Fe6ZnGe (P4/mmm)

This crystal was built from Fe6GaGe (P4/mmm; itself a constructed crystal) by replacing Ga by Zn.

The geometry is from r2SCAN (VASP, 500 eV cutoff) under symmetry constraints. Values from PBEsol (VASP), the machine-learned potential MACE-MPA-0 and GAM (VASP) follow a separate relaxation.

Computing times, on virtual CPUs of a shared Intel Xeon server
Method | k-points | One run
r2SCAN (VASP) | 11×11×5 | not given
PBEsol (VASP) | 11×11×5 | not given
GAM (VASP) | 11×11×5 | not given
MACE-MPA-0 | n/a | under 1 s on 1 CPU
PBEsol+DMFT (w2dynamics) | 14×14×6 | 11 min on 16 CPUs
One run is the wall time to compute the 8-atom cell from scratch, at fixed geometry with those k-points, plus any analysis of its bands, orbitals and charges, which differs between methods. DMFT's k-points and times are for primitive cells, which can have fewer atoms, and one run covers its bands and all the iterations of its loop.

r2SCAN tends to overstate a metal's moments. GAM is a nonseparable gradient functional of the Minnesota family, made for molecules, including those with transition metals. The density of states is a broadened average over interpolated bands, and can be 20% or more from the value at the Fermi level itself. Bulk Fe6ZnGe was computed with parallel spins. At its relaxed geometry under PBEsol, one antiparallel start ends about 230 meV per magnetic atom higher, and no other order was tried.

The crystal is tetragonal (P4/mmm). Its primitive cell in POSCAR format:
Fe6ZnGe
1.0
-3.64 0 0
0 -3.64 0
0 0 7.2582
Fe Zn Ge
6 1 1
Direct
0 0 0
0 0 0.5
0 0.5 0.2492
0 0.5 0.7508
0.5 0 0.2492
0.5 0 0.7508
0.5 0.5 0
0.5 0.5 0.5

Formation energy (eV/atom): r2SCAN gives −0.047, PBEsol gives −0.065, MACE-MPA-0 gives −0.019, GAM gives −0.065
Spin moment per atom (μB): r2SCAN gives 1.84, PBEsol gives 1.72, GAM gives 1.94
Volume per atom (Å³): r2SCAN gives 12.02, PBEsol gives 11.59, MACE-MPA-0 gives 12.15, GAM gives 12.49
Bulk modulus (GPa): MACE-MPA-0 gives 164
Density of states at E_F (states/eV per atom): r2SCAN gives 0.42, PBEsol gives 0.55, GAM gives 0.71

It has no band gap in r2SCAN, and the states at the Fermi level are mainly Fe d. Dynamical mean-field theory (PBEsol+DMFT in w2dynamics; U = 6.6 eV and J = 0.82 eV on Fe d) describes the paramagnet at 600 K. Such results depend on U and J. The paramagnet is a bad metal, in which d electrons of Fe scatter too strongly to form quasiparticles, so it has no mass enhancement. It has unscreened d moments of up to 1.9 μB.

At 0 K, MACE-MPA-0 finds no imaginary vibration in a supercell of 32 atoms.